Relaxed crystal structures

Al2SiO5 (Pnnm), relaxed in HSE06:
{"group": "Pnnm", "cell": {"a": 7.794, "b": 7.896, "c": 5.556}, "sites": [["Al", "4e", 0, 0, 0.2418], ["Al", "4g", 0.3705, 0.139, 0.5], ["Si", "4g", 0.2457, 0.252, 0], ["O", "4g", 0.4238, 0.3628, 0.5], ["O", "4g", 0.424, 0.3631, 0], ["O", "4g", 0.1027, 0.4004, 0], ["O", "8h", 0.2302, 0.134, 0.2396]]}

Al2GeO5 (C2/c), relaxed in HSE06:
{"group": "C2/c", "cell": {"a": 9.483, "b": 4.823, "c": 6.765, "beta": 111.77}, "sites": [["Ge", "4a", 0, 0, 0], ["Al", "8f", 0.1315, 0.5111, 0.2214], ["O", "8f", 0.1869, 0.1507, 0.6539], ["O", "8f", 0.0821, 0.6618, 0.4485], ["O", "4e", 0, 0.2, 0.25]]}

Al2SiO5 (C2/c), relaxed in HSE06:
{"group": "C2/c", "cell": {"a": 9.393, "b": 4.661, "c": 6.62, "beta": 112.07}, "sites": [["Si", "4a", 0, 0, 0], ["Al", "8f", 0.1329, 0.51, 0.2267], ["O", "8f", 0.1804, 0.1426, 0.6457], ["O", "8f", 0.081, 0.6744, 0.4519], ["O", "4e", 0, 0.1873, 0.25]]}

Al2SiO5 (P-1), relaxed in HSE06:
{"group": "P-1", "cell": {"a": 7.125, "b": 7.849, "c": 5.572, "alpha": 89.93, "beta": 101.13, "gamma": 106.01}, "sites": [["Al", "2i", 0.3243, 0.704, 0.4579], ["Al", "2i", 0.2971, 0.6988, 0.9504], ["Al", "2i", 0.0995, 0.3866, 0.6405], ["Al", "2i", 0.1113, 0.9168, 0.1643], ["Si", "2i", 0.2962, 0.0649, 0.7066], ["Si", "2i", 0.2911, 0.3317, 0.1893], ["O", "2i", 0.11, 0.1466, 0.1285], ["O", "2i", 0.1225, 0.6853, 0.1811], ["O", "2i", 0.2744, 0.4547, 0.9552], ["O", "2i", 0.2826, 0.9349, 0.9346], ["O", "2i", 0.1091, 0.1529, 0.6675], ["O", "2i", 0.1218, 0.6303, 0.639], ["O", "2i", 0.2816, 0.445, 0.4282], ["O", "2i", 0.2904, 0.9465, 0.4659], ["O", "2i", 0.5012, 0.276, 0.2446], ["O", "2i", 0.502, 0.2301, 0.7558]]}

Al2SiO5 (I41/amd), relaxed in HSE06:
{"group": "I4_1/amd", "origin": 2, "cell": {"a": 5.145, "c": 12.006}, "sites": [["Al", "8c", 0, 0, 0], ["Si", "4b", 0, 0.25, 0.375], ["O", "4a", 0, 0.75, 0.125], ["O", "16h", 0, 0.5135, 0.3025]]}

Al2GeO5 (I41/amd), relaxed in HSE06:
{"group": "I4_1/amd", "origin": 2, "cell": {"a": 5.269, "c": 12.304}, "sites": [["Al", "8c", 0, 0, 0], ["Ge", "4b", 0, 0.25, 0.375], ["O", "4a", 0, 0.75, 0.125], ["O", "16h", 0, 0.5224, 0.2982]]}

HfB2O5 (P21/c), relaxed in HSE06:
{"group": "P2_1/c", "cell": {"a": 4.386, "b": 6.895, "c": 8.96, "beta": 90.65}, "sites": [["Hf", "4e", 0.9992, 0.1123, 0.3292], ["B", "4e", 0.4718, 0.2704, 0.0763], ["B", "4e", 0.5346, 0.4125, 0.333], ["O", "4e", 0.2301, 0.402, 0.0323], ["O", "4e", 0.6507, 0.2777, 0.4447], ["O", "4e", 0.6928, 0.3451, 0.1916], ["O", "4e", 0.3308, 0.1039, 0.1503], ["O", "4e", 0.2126, 0.4092, 0.32]]}

B2O3 (Cmc21), relaxed in HSE06:
{"group": "Cmc2_1", "cell": {"a": 7.799, "b": 4.618, "c": 4.125}, "sites": [["B", "8b", 0.1656, 0.1579, 0.4335], ["O", "4a", 0, 0.2418, 0.4989], ["O", "8b", 0.2894, 0.3705, 0.5837]]}

SiB2O5 (C2), relaxed in HSE06:
{"group": "C2", "cell": {"a": 15.623, "b": 4.235, "c": 4.69, "beta": 89.9}, "sites": [["Si", "4c", 0.0588, 0.75, 0.7491], ["B", "4c", 0.2112, 0.4868, 0.8923], ["B", "4c", 0.2101, 0.9855, 0.6052], ["O", "2a", 0, 0.9014, 0], ["O", "2b", 0, 0.5956, 0.5], ["O", "4c", 0.1235, 0.5129, 0.9153], ["O", "4c", 0.1221, -0.0087, 0.5797], ["O", "4c", 0.2448, 0.6524, 0.6293], ["O", "4c", 0.2405, 0.1502, 0.8723]]}

GeB2O5 (C2), relaxed in HSE06:
{"group": "C2", "cell": {"a": 16.325, "b": 4.191, "c": 4.698, "beta": 89.89}, "sites": [["Ge", "4c", 0.0618, 0.75, 0.7492], ["B", "4c", 0.2113, 0.4722, 0.8984], ["B", "4c", 0.2111, 0.9717, 0.5997], ["O", "2a", 0, 0.9419, 0], ["O", "2b", 0, 0.5558, 0.5], ["O", "4c", 0.1281, 0.5073, 0.9443], ["O", "4c", 0.1276, -0.0026, 0.5533], ["O", "4c", 0.24, 0.632, 0.627], ["O", "4c", 0.2372, 0.1304, 0.8746]]}

SiB2O5 (P21), relaxed in HSE06:
{"group": "P2_1", "cell": {"a": 15.603, "b": 4.217, "c": 4.66, "beta": 89.93}, "sites": [["Si", "2a", 0.064, 0.7508, 0.0001], ["Si", "2a", 0.1823, 0.75, 0.4999], ["B", "2a", 0.3329, 0.4708, 0.6527], ["B", "2a", 0.3342, 0.9682, 0.3597], ["B", "2a", 0.414, 0.9693, 0.8568], ["B", "2a", 0.4163, 0.47, 0.1575], ["O", "2a", 0, 0.5009, 0.8502], ["O", "2a", 0.1222, 0.9048, 0.7466], ["O", "2a", 0.1219, 0.5966, 0.2538], ["O", "2a", 0.2456, 0.5145, 0.6792], ["O", "2a", 0.2465, 0.9847, 0.3205], ["O", "2a", 0.3647, 0.6295, 0.385], ["O", "2a", 0.3584, 0.1287, 0.637], ["O", "2a", 0.3879, 0.1283, 0.1348], ["O", "2a", 0.3868, 0.6275, 0.8847], ["O", "2a", 0.4983, 0.0139, 0.7853]]}

SiB2O5 (C2), relaxed in r2SCAN:
{"group": "C2", "cell": {"a": 15.622, "b": 4.234, "c": 4.689, "beta": 89.92}, "sites": [["Si", "4c", 0.0585, 0.75, 0.7491], ["B", "4c", 0.2108, 0.4848, 0.8934], ["B", "4c", 0.2097, 0.9843, 0.6038], ["O", "2a", 0, 0.9046, 0], ["O", "2b", 0, 0.5924, 0.5], ["O", "4c", 0.1229, 0.513, 0.9176], ["O", "4c", 0.1215, -0.0087, 0.5774], ["O", "4c", 0.2443, 0.6503, 0.629], ["O", "4c", 0.2399, 0.148, 0.8727]]}

GeB2O5 (P1), relaxed in HSE06:
{"group": "P1", "cell": {"a": 5.154, "b": 5.192, "c": 5.502, "alpha": 89.99, "beta": 67.22, "gamma": 71.16}, "sites": [["Ge", "1a", 0, 0, 0], ["B", "1a", 0.6074, 0.8647, 0.8635], ["B", "1a", 0.8332, 0.5609, 0.1278], ["O", "1a", 0.3735, 0.9388, 0.7874], ["O", "1a", 0.6531, 0.6377, 0.9913], ["O", "1a", 0.7878, 0.0191, 0.8134], ["O", "1a", 0.8905, 0.3056, 0.2038], ["O", "1a", 0.9575, 0.7337, 0.1899]]}

GeB2O5 (P21), relaxed in HSE06:
{"group": "P2_1", "cell": {"a": 16.298, "b": 4.184, "c": 4.671, "beta": 89.92}, "sites": [["Ge", "2a", 0.0673, 0.7508, -0.0004], ["Ge", "2a", 0.1915, 0.752, 0.499], ["B", "2a", 0.3397, 0.4651, 0.654], ["B", "2a", 0.341, 0.9638, 0.3519], ["B", "2a", 0.4187, 0.9638, 0.8507], ["B", "2a", 0.4201, 0.4645, 0.1567], ["O", "2a", 0, 0.5007, 0.8152], ["O", "2a", 0.1284, 0.9454, 0.7459], ["O", "2a", 0.1286, 0.5572, 0.2527], ["O", "2a", 0.2569, 0.5106, 0.7032], ["O", "2a", 0.2578, 0.9961, 0.2977], ["O", "2a", 0.3671, 0.6201, 0.3794], ["O", "2a", 0.3636, 0.1198, 0.6335], ["O", "2a", 0.3947, 0.1204, 0.1315], ["O", "2a", 0.3944, 0.6194, 0.8794], ["O", "2a", 0.499, 0.017, 0.7762]]}
